Relaxed structures: amorphous SiO2/HfO2 with an oxide layer of 50% Ho and 50% Sc

Each slab has the added oxide between SiO2 below and HfO2 above. Learned potentials melted, quenched and relaxed it. DFT then relaxed only its middle, for up to 12 steps.

A slab (Hf24Ho4O108Sc4Si24), relaxed in r2SCAN:
164
Lattice="10.5 0 0 0 10.5 0 0 0 29" pbc="T T F"
O 4.016 4.548 5.394
O 1.372 5.433 5.513
O 9.2 5.596 5.466
O 5.059 8.904 5.475
O 6.581 5.103 5.6
O 3.246 7.139 5.574
O 7.426 7.683 5.639
O 7.062 10.428 5.712
O 5.934 2.507 5.758
O 8.515 2.015 5.861
O 2.529 9.743 5.852
O 0.161 3.307 6.034
Si 2.9 5.617 5.981
Si 7.759 6.128 6.048
Si 5.436 4.038 6.065
Si 3.629 8.592 6.145
Si 6.535 8.962 6.141
O 0.315 0.647 6.164
Si 0.003 4.905 6.187
Si 7.073 1.446 6.292
Si 9.963 1.967 6.564
Si 1.467 10.311 6.937
O 2.956 5.472 7.607
O 5.168 4.098 7.681
O 7.894 6.068 7.659
O 0.84 8.974 7.655
O 10.377 5.223 7.786
O 3.792 8.636 7.781
O 6.391 8.9 7.78
O 7.075 1.338 7.91
O 2.117 0.875 8.011
O 5.305 6.587 8.14
O 9.82 1.981 8.184
Si 4.356 5.309 8.405
O 4.625 1.343 8.489
Si 5.158 8.145 8.523
Si 9.157 5.873 8.639
O 9.48 7.483 8.989
Si 0.043 8.714 9.062
Si 3.212 1.077 9.194
Si 6.115 1.474 9.214
O 9.783 10.11 9.451
Si 9.556 1.23 9.593
O 4.022 4.874 9.899
O 8.123 1.754 10.119
O 3.042 2.426 10.082
O 5.779 2.865 10.104
O 8.751 5.247 10.051
O 1.138 8.213 10.146
O 5.068 8.331 10.134
O 3.264 10.309 10.219
O 6.114 0.3 10.323
Si 4.234 3.413 10.598
O 0.165 1.794 10.659
Ho 7.696 3.686 11.084
Si 4.087 9.26 11.138
O 6.308 5.225 11.323
Ho 7.384 7.105 11.398
Si 1.578 7.675 11.601
O 1.734 6.046 11.712
O 7.553 9.175 11.797
Si 6.538 10.372 11.832
O 3.056 8.287 11.884
Si 0.255 2.249 12.198
O 4.213 3.551 12.164
O 5.002 9.926 12.344
O 1.031 3.644 12.378
O 9.183 2.5 12.676
O 0.508 8.102 12.702
O 7.005 0.995 12.935
O 5.754 7.117 12.936
Sc 5.207 5.042 12.98
Si 1.504 5.064 12.985
O 0.934 1.128 13.095
O 8.402 6.876 13.275
O 7.052 3.639 13.366
Si 7.826 2.23 13.582
O 2.794 5.06 14.032
O 0.396 5.612 14.069
Hf 9.981 7.629 14.288
Si 0.973 0.33 14.509
O 10.241 9.753 14.538
Hf 6.731 7.131 14.625
O 2.395 10.164 14.666
O 5.838 5.323 14.917
O 8.114 2.127 15.158
Ho 4.313 9.94 15.297
O 8.207 8.556 15.422
Sc 7.316 4.235 15.584
O 0.499 1.331 15.735
O 5.183 7.922 15.66
Hf 1.795 5.475 15.824
O 8.199 6.058 15.907
O 0.746 7.221 15.931
Ho 8.939 0.239 16.034
O 5.022 1.331 15.952
O 0.455 4.438 16.994
O 3.065 3.886 17.099
O 2.93 6.52 17.211
O 6.294 3.732 17.266
Hf 8.283 7.694 17.329
O 3.479 9.203 17.312
Sc 1.238 2.484 17.36
O 9.96 9.186 17.387
Hf 4.601 2.442 17.471
O 6.546 9.03 17.459
Hf 4.867 7.663 17.706
O 2.815 1.382 17.878
Sc 1.083 7.738 17.884
O 6.757 6.578 18.015
O 8.184 0.673 18.141
O 9.721 6.72 18.282
O 0.091 1.522 18.536
O 5.083 0.969 18.847
Hf 3.009 5.061 18.904
Hf 6.423 4.858 18.967
Hf 10.257 4.936 18.955
Hf 6.673 10.232 18.993
Hf 3.276 10.302 18.957
Hf 9.939 10.314 19.044
O 4.677 6.158 19.1
O 1.41 6.262 19.257
O 1.379 9.289 19.328
O 1.397 3.697 19.424
O 4.746 3.653 19.404
O 8.358 4.164 19.356
O 4.844 8.924 19.463
O 8.308 8.949 19.512
O 3.093 4.919 21.1
O 6.595 4.92 21.1
O 10.094 4.919 21.099
O 3.092 10.171 21.112
O 6.595 10.17 21.11
O 10.092 10.171 21.115
O 3.094 2.39 21.299
O 6.591 2.391 21.3
O 10.092 2.392 21.301
O 3.093 7.645 21.304
O 6.592 7.644 21.303
O 10.093 7.644 21.305
Hf 1.343 3.505 21.581
Hf 4.843 3.504 21.584
Hf 8.341 3.506 21.582
Hf 1.343 8.759 21.597
Hf 4.844 8.757 21.594
Hf 8.343 8.758 21.595
Hf 3.093 0.922 22.694
Hf 6.592 0.919 22.693
Hf 10.091 0.923 22.695
Hf 3.092 6.167 22.686
Hf 6.592 6.167 22.686
Hf 10.092 6.165 22.686
O 1.343 2.067 23.111
O 4.841 2.065 23.114
O 8.341 2.067 23.112
O 1.342 4.871 23.056
O 4.844 4.87 23.057
O 8.345 4.872 23.056
O 1.343 7.311 23.115
O 4.841 7.311 23.116
O 8.341 7.312 23.115
O 1.344 10.125 23.071
O 4.847 10.123 23.068
O 8.341 10.124 23.071

A slab (Hf24Ho4O108Sc4Si24), relaxed in r2SCAN:
164
Lattice="10.5 0 0 0 10.5 0 0 0 29" pbc="T T F"
O 4.233 2.712 5.331
O 6.726 3.791 5.261
O 1.91 1.123 5.72
O 9.252 4.657 5.757
Si 5.255 3.833 5.946
O 4.84 5.424 5.925
O 0.233 6.815 6.074
O 0.331 9.541 6.096
Si 3.357 1.663 6.247
Si 7.985 3.82 6.289
O 4.16 0.255 6.475
O 8.543 8.26 6.549
O 8.288 2.269 6.607
Si 10.364 5.351 6.712
Si 10.164 8.204 6.709
Si 1.011 0.326 6.822
O 1.026 4.237 6.855
O 6.202 9.382 6.949
O 4.175 7.852 7.081
Si 4.406 6.244 7.29
Si 4.647 9.438 7.328
O 10.489 1.35 7.527
O 2.946 2.609 7.528
O 5.408 3.419 7.543
Si 7.622 9.087 7.602
O 7.623 4.59 7.679
O 3.037 5.492 7.681
Si 8.918 1.454 7.845
Si 2.288 4.052 7.856
O 8.337 10.475 7.939
O 1.908 10.267 8.046
O 9.9 5.67 8.244
O 10.433 8.205 8.323
Si 6.268 4.406 8.532
O 5.475 5.844 8.499
O 4.267 9.809 8.869
O 7.386 8.302 8.988
O 8.599 2.178 9.243
Si 10.288 6.881 9.25
Si 2.784 10.228 9.366
O 2.041 4.107 9.475
O 1.203 6.582 9.925
O 6.643 3.729 9.974
O 2.755 1.138 10.127
Si 2.192 5.419 10.426
O 9.127 7.101 10.404
O 2.292 9.077 10.393
O 3.703 6.061 10.548
Si 7.678 7.87 10.505
Si 7.867 2.738 10.578
O 6.467 6.846 11.004
O 7.26 1.4 11.353
Si 4.905 6.756 11.438
O 7.712 9.192 11.445
O 8.905 3.503 11.543
Si 2.512 1.484 11.697
O 4.472 8.305 11.7
O 1.639 5.017 11.909
Si 2.963 8.929 11.856
O 1.013 1.95 12.01
Si 7.582 0.087 12.293
O 3.59 2.46 12.318
O 2.878 10.473 12.468
Sc 0.104 3.536 12.593
O 4.681 5.809 12.806
O 2.215 7.924 12.854
O 9.001 0.308 13.064
O 6.451 10.489 13.444
Hf 2.506 5.915 13.589
Ho 4.647 1.349 13.822
O 5.726 3.318 14.068
Si 5.261 4.869 14.135
O 9.939 2.529 14.304
Si 9.63 0.9 14.418
O 1.368 4.44 14.437
O 4.232 9.722 14.626
O 6.568 5.563 14.682
O 0.553 0.275 14.827
O 3.85 5.037 14.955
Ho 2.214 9.276 14.958
O 1.948 7.042 15.147
O 3.007 1.452 15.36
Hf 6.083 9.582 15.448
Sc 1.29 2.432 15.53
O 7.745 8.519 15.543
O 8.648 0.919 15.747
Ho 7.439 3.144 15.711
O 5.657 1.138 15.914
O 5.267 7.81 16.041
Sc 7.292 6.714 16.095
O 8.589 4.935 16.183
Sc 1.978 5.44 16.318
Hf 3.96 0.946 17.091
O 1.028 3.788 17.128
O 2.851 9.549 17.165
O 1.083 1.358 17.312
O 6.2 3.406 17.422
Hf 9.646 0.9 17.622
O 3.513 2.854 17.634
O 5.453 9.809 17.623
O 9.008 2.802 17.706
O 3.399 6.119 17.665
O 0.767 6.251 17.673
Hf 9.71 4.797 17.836
O 6.014 6.215 17.78
Hf 4.403 7.964 17.845
O 8.82 6.845 17.889
O 10.234 9.363 17.864
Hf 4.653 4.497 18.154
Si 9.514 8.128 18.657
O 8.071 0.627 18.805
Hf 1.787 2.743 19.009
O 2.939 0.882 19.11
Hf 1.693 9.873 19.06
Ho 7.269 2.765 19.236
O 8.285 4.766 19.318
Hf 1.886 6.183 19.335
O 2.766 8.09 19.274
Hf 6.599 9.941 19.323
Hf 7.173 6.389 19.376
O 2.977 4.436 19.474
O 8.121 8.421 19.473
O 0.335 1.038 19.641
O 5.549 8.03 19.634
O 0.443 4.48 19.66
O 0.202 7.824 19.737
O 5.665 1.117 19.761
O 5.712 4.616 19.796
O 1.517 2.801 21.381
O 6.767 2.803 21.38
O 1.515 6.291 21.382
O 6.766 6.293 21.382
O 1.513 9.792 21.378
O 6.763 9.797 21.377
O 4.239 2.793 21.581
O 9.488 2.795 21.575
O 4.237 6.291 21.582
O 9.487 6.294 21.578
O 4.235 9.789 21.575
O 9.486 9.795 21.569
Hf 0.101 1.045 21.861
Hf 5.348 1.041 21.863
Hf 0.103 4.544 21.865
Hf 5.354 4.543 21.869
Hf 0.1 8.044 21.861
Hf 5.349 8.041 21.865
Hf 2.765 2.791 22.968
Hf 8.015 2.793 22.965
Hf 2.763 6.289 22.97
Hf 8.015 6.294 22.968
Hf 2.762 9.787 22.966
Hf 8.014 9.793 22.961
O 1.467 1.045 23.335
O 6.718 1.047 23.334
O 1.47 4.544 23.343
O 6.721 4.546 23.344
O 1.466 8.041 23.337
O 6.719 8.048 23.336
O 3.907 1.036 23.388
O 9.159 1.041 23.386
O 3.913 4.539 23.394
O 9.162 4.542 23.388
O 3.908 8.041 23.392
O 9.159 8.047 23.387

A slab (Hf24Ho4O108Sc4Si24), relaxed in r2SCAN:
164
Lattice="10.5 0 0 0 10.5 0 0 0 29" pbc="T T F"
O 2.177 1.953 5.015
O 4.917 3.121 5.277
O 10.025 1.533 5.433
O 7.594 2.522 5.529
O 1.139 9.95 5.535
O 7.888 10.375 5.662
Si 1.027 1.058 5.793
Si 3.613 2.255 5.788
O 4.228 0.771 5.962
Si 8.544 1.323 6.078
Si 6.32 3.353 6.114
O 6.665 4.953 6.121
O 7.317 7.693 6.059
O 0.892 7.412 6.274
O 9.104 5.886 6.394
O 3.289 8.769 6.413
O 0.946 4.78 6.616
Si 1.653 8.799 6.582
Si 7.544 6.204 6.702
Si 7.343 9.203 6.662
Si 0.102 6.146 6.923
Si 4.272 9.977 6.931
O 3.107 3.1 7.088
O 5.803 9.532 7.054
O 1.308 1.248 7.399
O 6.145 2.661 7.592
Si 2.081 4.221 7.623
O 8.712 1.345 7.722
O 8.376 9.32 7.942
O 3.034 5.487 7.979
O 1.35 9.315 8.124
O 3.615 0.023 8.316
O 7.179 6.339 8.28
Si 2.012 0.276 8.51
O 10.498 6.438 8.503
Si 8.544 0.18 8.846
Si 6.299 2.173 9.147
O 1.319 4.123 9.112
Si 1.482 5.792 9.148
O 7.145 0.779 9.449
O 5.657 8.067 9.691
O 4.824 1.871 9.753
Si 6.897 7.005 9.755
O 9.716 10.408 9.885
O 1.558 0.78 9.966
O 6.915 3.388 10.016
O 8.152 7.731 10.548
O 1.662 6.28 10.638
O 6.492 5.836 10.758
O 1.678 8.873 10.78
Si 0.474 9.992 10.88
O 4.146 10.069 10.852
Si 4.92 8.649 11.044
Si 4.617 1.076 11.152
Si 6.328 4.315 11.223
O 4.707 4.136 11.409
O 3.791 7.567 11.505
Sc 1.343 2.257 11.582
Si 2.192 7.556 11.563
O 10.07 8.892 11.869
O 5.947 1.113 12.028
O 3.448 1.947 12.005
Si 8.753 7.941 12.048
O 0.622 0.534 12.128
O 6.031 8.841 12.15
O 10.107 3.161 12.487
O 2.195 3.969 12.547
Si 3.784 3.546 12.603
O 7.108 4.051 12.593
O 9.11 6.568 12.846
O 1.624 7.101 13.016
Ho 0.324 5.247 13.137
O 8.139 8.841 13.299
O 8.612 0.878 13.397
Hf 6.57 10.336 13.402
Si 9.511 2.21 13.695
Sc 10.197 9.982 13.771
O 4.537 3.726 13.995
O 4.666 9.991 14.156
O 0.356 1.599 14.374
Sc 6.576 3.743 14.404
O 1.656 9.772 14.477
O 6.273 1.639 14.627
O 8.743 3.042 14.882
Ho 8.188 7.431 15.075
O 0.311 5.674 15.248
Ho 1.545 7.801 15.166
O 10.012 8.532 15.201
O 6.45 8.755 15.417
Si 4.844 9.046 15.45
O 7.051 5.522 15.483
O 3.847 7.76 15.687
Ho 1.813 0.88 15.764
Hf 5.513 1.521 16.373
O 3.53 2.138 16.441
O 4.434 10.178 16.648
Hf 8.689 2.244 16.834
O 6.758 3.172 16.752
O 10.406 1.146 16.894
O 7.28 0.673 16.988
Hf 0.142 5.336 17.212
Sc 3.851 6.252 17.173
O 8.816 6.653 17.349
O 1.738 6.895 17.325
O 4.799 4.541 17.408
Hf 6.972 5.131 17.412
O 9.069 4.068 17.545
O 1.782 4.23 17.482
O 1.862 9.914 17.648
O 5.662 6.942 17.661
Hf 3.372 3.261 18.073
O 9.044 9.375 18.169
Hf 0.165 0.053 18.583
O 4.99 1.79 18.636
Hf 3.631 10.497 18.602
O 5.52 9.71 18.84
Hf 7.408 10.346 18.799
O 8.864 1.471 18.912
O 2.107 1.659 18.86
Hf 9.009 7.48 19.192
Hf 1.854 7.414 19.282
O 7.236 5.799 19.44
O 0.144 5.94 19.359
O 3.543 5.994 19.36
Hf 5.465 7.754 19.432
O 3.473 8.603 19.424
O 0.294 8.59 19.599
O 7.341 8.449 19.775
O 3.619 3.346 20.257
O 0.138 3.276 20.395
O 7.126 3.25 20.366
O 0.22 0.732 20.579
O 3.687 0.723 20.617
O 7.062 0.771 20.615
Hf 1.845 2.267 20.827
Hf 5.394 2.256 20.756
Hf 8.882 2.315 20.819
O 1.879 6.705 21.2
O 5.381 6.704 21.194
O 8.894 6.701 21.199
Hf 0.151 5.167 21.398
Hf 3.651 5.171 21.397
Hf 7.156 5.168 21.396
O 1.9 4.182 21.895
O 5.401 4.184 21.894
O 8.9 4.178 21.904
O 1.884 9.275 21.876
O 5.39 9.277 21.865
O 8.884 9.271 21.879
Hf 0.13 10.374 22.424
Hf 3.631 10.376 22.413
Hf 7.133 10.376 22.425
O 1.89 1.212 22.579
O 5.389 1.212 22.581
O 8.891 1.208 22.597
Hf 1.887 7.607 23.005
Hf 5.388 7.612 23
Hf 8.89 7.604 23.007
O 0.141 6.353 23.143
O 3.641 6.357 23.137
O 7.141 6.359 23.134
O 0.136 8.794 23.725
O 3.643 8.798 23.717
O 7.13 8.797 23.725

A slab (Hf24Ho4O108Sc4Si24), relaxed in r2SCAN:
164
Lattice="10.5 0 0 0 10.5 0 0 0 29" pbc="T T F"
O 7.251 0.693 5.336
O 4.544 0.043 5.42
O 0.292 7.362 5.367
O 1.915 9.595 5.491
O 9.718 9.804 5.452
O 3.735 7.748 5.561
O 5.562 2.706 5.809
O 0.119 4.393 5.784
Si 0.486 8.895 5.936
Si 3.477 9.357 5.942
Si 5.759 1.071 5.973
Si 8.717 0.44 6.068
O 9.642 1.796 6.066
O 4.323 5.068 6.066
Si 0.344 5.976 6.263
Si 3.5 6.407 6.523
Si 5.507 4.121 6.681
O 1.92 6.02 6.741
Si 10.071 3.192 6.778
O 6.832 5.11 6.813
O 9.479 6.137 7.193
O 8.721 3.647 7.543
O 8.28 10.356 7.539
O 5.866 0.78 7.569
O 0.529 8.757 7.57
O 3.595 9.379 7.57
Si 8.234 5.179 7.68
O 4.152 6.838 7.95
O 0.654 3.058 7.995
O 6.113 8.684 7.956
O 5.189 3.599 8.19
Si 6.819 10.139 8.222
Si 4.563 8.34 8.374
O 0.574 0.648 8.566
Si 0.458 9.596 8.942
Si 0.223 2.059 9.201
O 7.933 5.528 9.225
O 9.137 2.015 9.494
Si 5.164 3.262 9.744
O 7.142 0.083 9.764
O 4.214 8.415 9.95
O 1.751 9.295 9.906
O 9.69 9.369 9.935
O 6.582 2.563 10.04
Si 7.78 1.536 10.233
O 3.866 2.355 10.184
O 1.131 2.367 10.467
O 5.183 4.653 10.569
Si 8.37 5.985 10.708
O 1.991 6.901 10.763
Si 2.779 8.37 10.765
O 8.11 7.574 10.861
O 9.972 5.696 10.964
Si 2.567 2.519 11.172
Si 9.182 8.686 11.314
Si 0.69 6.555 11.672
O 8.25 1.591 11.768
O 2.64 3.965 11.829
O 7.42 5.31 11.83
Si 5.868 4.843 12.027
O 10.435 7.965 12.082
O 3.159 8.737 12.286
O 2.504 1.384 12.368
O 8.469 9.637 12.406
O 5.905 3.423 12.799
O 4.868 5.885 12.827
Si 8.479 0.645 13.03
O 1.219 5.856 13.037
Hf 3.164 4.975 13.417
O 4.601 0.718 13.838
Si 3.133 1.444 13.848
Ho 4.596 8.972 13.848
O 9.764 0.884 13.972
O 7.266 1.026 14.086
O 3.448 3.011 14.222
Hf 5.691 2.486 14.545
Ho 0.103 5.954 15.027
O 8.525 6.799 15.022
O 6.444 8.499 14.968
O 2.392 0.705 15.098
O 5.418 4.375 15.229
O 2.556 5.42 15.251
Ho 0.551 10.003 15.37
O 0.918 7.917 15.498
O 8.875 9.53 15.518
Si 7.941 8.216 15.56
O 9.498 4.151 15.662
O 3.819 8.285 15.719
Hf 8.492 1.159 15.84
O 7.123 2.671 16.144
Ho 7.399 5.029 16.1
O 4.622 2.076 16.365
Sc 3.809 4.138 16.517
O 10.232 1.499 16.574
Sc 2.327 7.205 16.704
Sc 5.454 8.017 16.891
Sc 0.277 3.414 17.048
O 0.702 5.654 17.148
O 7.588 7.937 17.139
Hf 3.009 0.978 17.243
O 2.261 2.792 17.24
O 5.636 6.109 17.188
O 1.468 10.159 17.397
O 7.608 0.464 17.5
O 4.883 0.136 17.77
O 3.109 5.566 17.777
Hf 6.106 2.019 17.97
O 8.262 5.482 18.033
O 5.091 3.737 18.408
O 1.474 7.782 18.706
O 4.486 7.941 18.689
O 7.815 2.745 18.84
O 0.049 3.893 19.015
Hf 8.149 7.353 19.019
O 9.492 8.924 19.012
Hf 4.772 5.701 19.057
Hf 1.24 5.765 19.094
Hf 1.005 9.672 19.303
Hf 8.249 0.033 19.369
O 2.928 0.208 19.503
Hf 8.695 4.306 19.54
O 6.873 8.915 19.504
Hf 4.906 9.691 19.53
O 10.092 0.717 19.886
O 6.308 0.886 19.862
O 6.635 6.172 19.929
O 9.817 6.275 19.923
O 3.02 5.999 20.062
O 1.251 4.856 21.555
O 4.75 4.854 21.552
O 8.248 4.857 21.555
O 1.252 10.107 21.552
O 4.749 10.103 21.553
O 8.248 10.106 21.55
O 1.251 2.133 21.747
O 4.75 2.13 21.748
O 8.249 2.133 21.747
O 1.249 7.382 21.746
O 4.75 7.379 21.747
O 8.249 7.381 21.747
Hf 2.999 1.016 22.038
Hf 6.499 1.016 22.038
Hf 10 1.019 22.034
Hf 2.998 6.265 22.036
Hf 6.498 6.265 22.038
Hf 9.999 6.267 22.038
Hf 1.251 3.602 23.138
Hf 4.75 3.601 23.136
Hf 8.25 3.601 23.138
Hf 4.75 8.849 23.137
Hf 1.251 8.852 23.134
Hf 8.25 8.852 23.134
O 3 4.893 23.509
O 6.497 4.892 23.51
O 9.999 4.895 23.511
O 2.999 10.142 23.51
O 6.5 10.143 23.509
O 9.999 10.145 23.504
O 3 2.452 23.565
O 6.5 2.452 23.564
O 10 2.454 23.562
O 2.999 7.701 23.561
O 6.5 7.702 23.563
O 10 7.705 23.562

A slab (Hf24Ho4O108Sc4Si24), relaxed in r2SCAN:
164
Lattice="10.5 0 0 0 10.5 0 0 0 29" pbc="T T F"
O 6.674 5.241 5.234
O 9.338 4.465 5.374
O 5.724 2.921 5.478
O 8.583 6.984 5.463
O 5.652 0.36 5.607
O 3.814 4.537 5.689
O 0.122 8.522 5.705
O 7.84 9.416 5.701
O 0.932 2.723 5.75
O 1.144 0.239 5.948
Si 5.435 4.437 5.932
Si 8.158 5.497 5.863
O 5.369 8.294 5.854
O 3.397 1.702 6.041
O 3.029 6.829 6.07
Si 9.041 8.372 6.119
Si 5.002 1.686 6.224
Si 0.051 3.935 6.328
Si 6.322 9.556 6.267
Si 1.845 1.586 6.45
O 1.177 5.092 6.55
O 2.973 9.179 6.595
Si 1.333 9.261 6.552
Si 2.759 5.348 6.651
Si 4.019 7.942 6.686
O 5.596 4.886 7.494
O 8.157 5.403 7.491
O 9.838 3.473 7.723
O 8.956 8.503 7.741
O 5.412 1.902 7.769
O 6.14 9.698 7.885
O 1.737 1.59 8.07
O 4.577 7.365 8.122
O 0.969 8.95 8.109
O 3.217 5.222 8.234
Si 8.679 4.283 8.541
Si 4.744 5.787 8.547
O 9.903 0.354 8.803
Si 9.995 9.21 8.754
O 7.448 3.324 8.999
Si 6.106 2.376 9.175
Si 0.779 1.169 9.294
Si 5.668 9.958 9.399
O 4.055 9.854 9.553
O 6.301 0.89 9.878
O 5.088 3.307 10.041
O 9.402 4.614 9.989
O 5.323 6.059 10.01
O 0.396 2.496 10.103
O 9.973 8.57 10.227
O 1.693 0.317 10.304
O 6.273 8.718 10.315
Si 2.888 9.787 10.703
Si 6.185 7.195 10.798
Si 9.859 3.366 10.928
O 2.061 8.361 10.851
O 7.516 6.327 11.204
Si 0.539 8.22 11.423
O 8.584 2.46 11.471
Si 4.67 3.581 11.615
O 3.317 4.359 11.915
O 3.545 10.09 12.12
O 0.177 6.88 12.192
O 4.769 2.225 12.441
O 5.961 4.418 12.434
O 5.657 7.142 12.394
O 10.446 3.454 12.533
Si 6.739 5.831 12.601
O 0.394 9.438 12.621
O 8.176 9.074 12.85
Si 9.15 2.431 13.012
Si 9.451 9.83 13.425
O 9.56 0.954 13.523
Ho 5.904 9.307 13.533
Ho 2.334 3.923 13.805
Sc 2.437 10.076 13.823
O 7.669 5.894 13.867
Sc 5.887 2.674 14.009
Ho 9.542 6.959 13.979
O 8.181 3.122 14.053
O 6.354 0.791 14.163
O 3.921 8.863 14.368
O 2.422 1.409 14.468
O 1.981 5.971 14.748
O 9.652 9.091 14.88
O 4.173 3.469 15.01
O 9.858 5.446 15.436
Hf 3.071 7.425 15.505
O 6.569 8.943 15.545
O 4.779 6.426 15.604
O 1.668 9.076 15.587
O 1.556 3.494 15.917
Hf 8.252 4.229 15.861
O 6.554 2.998 16.048
Ho 6.797 0.603 16.258
Hf 3.002 2.061 16.276
O 7.02 5.549 16.516
Sc 5.149 4.59 16.606
Sc 1.014 5.278 16.587
Hf 0.065 9.348 16.744
O 4.697 0.942 16.799
Hf 6.209 7.439 16.872
O 8.845 0.126 17.048
O 9.196 3.521 17.404
O 2.528 6.852 17.39
O 10.392 7.536 17.462
O 2.363 0.662 17.717
O 3.665 3.556 17.668
O 4.777 8.703 17.822
O 7.757 7.656 18.024
O 5.147 6.148 18.173
Hf 4.512 0.102 18.603
O 6.524 0.312 18.6
O 0.989 4.675 18.564
O 0.121 10.002 18.71
Hf 3.717 7.212 18.943
Hf 8.48 0.221 19.023
Hf 9.265 7.293 19.119
Hf 2.611 3.68 19.32
Hf 9.831 3.671 19.258
Hf 1.598 0.461 19.585
O 0.951 2.345 19.564
O 3.13 9.267 19.722
O 3.444 1.729 19.8
O 8.729 2.017 19.801
O 8.918 5.441 19.761
O 3.203 5.493 19.887
O 8.617 8.99 19.949
O 4.833 0.249 21.475
O 10.084 0.257 21.479
O 4.827 3.752 21.47
O 10.078 3.766 21.476
O 4.834 7.247 21.478
O 10.086 7.271 21.487
O 2.303 0.255 21.671
O 7.553 0.256 21.675
O 2.297 3.755 21.663
O 7.55 3.761 21.669
O 2.304 7.258 21.674
O 7.556 7.26 21.682
Hf 3.414 2.006 21.952
Hf 8.663 2.01 21.956
Hf 3.417 5.504 21.953
Hf 8.668 5.51 21.966
Hf 3.419 9.006 21.958
Hf 8.672 9.01 21.97
Hf 0.83 0.259 23.064
Hf 6.079 0.254 23.063
Hf 0.83 3.759 23.059
Hf 6.075 3.754 23.058
Hf 0.835 7.26 23.069
Hf 6.081 7.253 23.066
O 4.778 2.005 23.428
O 10.029 2.018 23.43
O 4.782 5.498 23.431
O 10.037 5.514 23.439
O 4.784 9.002 23.436
O 1.973 2.01 23.481
O 7.22 2.007 23.481
O 1.979 5.505 23.48
O 7.225 5.503 23.49
O 1.979 9.011 23.487
O 7.225 9.007 23.492
O 10.035 9.018 23.45

A slab (Hf24Ho4O108Sc4Si24), relaxed in r2SCAN:
164
Lattice="10.5 0 0 0 10.5 0 0 0 29" pbc="T T F"
O 9.456 5.36 5.366
O 6.75 5.894 5.388
O 4.896 7.964 5.362
O 4.37 0.25 5.663
O 1.628 4.806 5.748
O 0.571 7.324 5.662
O 4.18 5.397 5.82
O 2.514 9.02 5.764
Si 5.356 6.507 5.981
O 6.089 2.103 6.129
O 3.513 2.834 6.107
Si 0.357 5.767 6.101
Si 4.083 9.208 6.086
O 0.042 10.028 6.116
Si 8.049 5.33 6.193
Si 1.043 8.726 6.323
Si 3.06 4.377 6.421
Si 4.574 1.642 6.48
O 7.927 3.803 6.701
O 8.487 1.21 6.898
Si 7.349 2.369 7.11
Si 9.803 0.37 7.32
O 8.207 6.273 7.513
O 5.62 6.753 7.564
O 0.142 5.611 7.722
O 4.476 9.098 7.667
O 1.114 8.47 7.915
O 0.369 1.413 8.025
O 2.906 4.525 8.044
O 4.504 1.344 8.085
O 9.441 9.755 8.449
Si 4.758 7.742 8.501
O 6.78 2.412 8.646
Si 9.351 6.058 8.627
O 3.315 7.041 8.668
Si 0.017 8.71 9.073
Si 5.47 1.771 9.344
Si 3.08 5.546 9.292
O 9.499 7.455 9.356
Si 0.274 1.609 9.63
O 8.934 4.878 9.617
O 9.331 2.28 10.006
O 5.322 7.975 9.979
O 0.579 0.182 10.285
O 5.722 0.505 10.329
O 1.427 2.581 10.307
O 1.798 5.204 10.274
O 4.367 5.531 10.321
O 5.111 2.964 10.43
O 1.017 8.237 10.357
Si 8.95 3.704 10.691
Si 4.685 6.962 11.095
Si 1.31 3.961 11.201
O 7.544 3.701 11.469
O 3.236 7.461 11.64
O 10.226 4.01 11.693
Si 1.66 7.812 11.749
Si 5.985 3.325 11.771
Sc 1.811 0.448 11.874
Si 5.271 0.583 11.912
O 3.708 0.862 12.01
O 5.753 6.907 12.259
O 6.118 1.876 12.596
O 2.064 3.729 12.602
O 0.871 6.663 12.624
O 1.526 9.125 12.698
O 5.715 9.786 12.736
O 5.327 4.392 12.77
O 0.424 0.972 13.152
O 8.275 9.21 13.161
Si 6.853 9.42 13.834
Ho 10.198 9.532 13.848
Hf 6.284 6.186 13.983
Ho 0.518 2.834 14.128
Ho 3.577 4.193 14.138
O 8.226 6.163 14.067
Si 0.873 6.34 14.234
O 0.099 4.967 14.606
O 2.407 6.133 14.728
O 8.94 2.89 14.829
O 6.345 8.142 14.756
Sc 6.971 2.181 14.893
O 6.951 0.125 14.973
O 6.796 4.33 14.976
O 0.058 7.529 15.003
O 2.808 0.106 15.133
O 4.947 2.667 15.144
O 2.287 2.925 15.351
Hf 8.681 4.83 15.401
O 4.806 5.663 15.438
O 0.207 9.937 15.947
Hf 3.657 1.631 16.248
Si 1.823 10.023 16.238
Sc 3.379 6.743 16.504
O 2.089 8.497 16.736
O 7.091 2.697 16.888
Hf 5.795 4.365 16.902
Ho 6.493 9.335 16.852
O 7.713 5.499 17.138
Hf 10.489 8.016 17.064
O 4.931 0.369 17.23
O 4.773 7.988 17.222
O 1.977 0.641 17.452
O 0.933 6.259 17.468
O 8.549 8.345 17.618
O 4.339 3.026 17.664
O 7.931 0.399 17.952
O 4.431 5.636 18.07
Hf 7.756 2.31 18.712
O 0.163 9.157 18.808
O 9.081 3.778 18.934
O 6.395 4.041 19.013
Hf 4.72 7.488 19.139
Sc 4.803 0.14 19.239
Hf 8.063 5.464 19.189
O 6.196 9.164 19.163
Hf 1.259 5.566 19.316
Hf 8.677 9.731 19.282
Hf 1.624 10.46 19.338
O 2.415 4.013 19.375
O 3.212 9.321 19.368
Hf 4.263 3.505 19.554
O 9.791 0.916 19.782
O 3.129 1.508 19.809
O 6.184 1.594 19.826
O 9.825 6.39 19.769
O 6.426 6.614 19.815
O 2.8 6.732 19.8
O 1.125 0.001 21.42
O 4.635 0.002 21.421
O 8.126 0 21.424
O 8.126 5.249 21.424
O 1.125 5.252 21.42
O 4.632 5.253 21.422
O 1.124 2.525 21.613
O 4.627 2.527 21.614
O 8.124 2.525 21.62
O 1.127 7.776 21.612
O 4.629 7.777 21.616
O 8.127 7.775 21.618
Hf 2.877 1.413 21.904
Hf 6.375 1.409 21.909
Hf 9.874 1.41 21.907
Hf 2.877 6.662 21.904
Hf 6.378 6.66 21.908
Hf 9.876 6.661 21.906
Hf 1.126 3.996 23.002
Hf 4.627 3.996 23.004
Hf 8.125 3.996 23.007
Hf 1.128 9.246 23.002
Hf 4.63 9.246 23.005
Hf 8.128 9.245 23.007
O 2.878 0.039 23.372
O 6.377 0.036 23.383
O 9.877 0.038 23.379
O 2.874 2.848 23.428
O 6.373 2.846 23.434
O 9.877 2.848 23.431
O 2.875 5.288 23.374
O 6.376 5.286 23.381
O 9.875 5.288 23.378
O 2.877 8.098 23.429
O 6.378 8.095 23.433
O 9.88 8.098 23.43
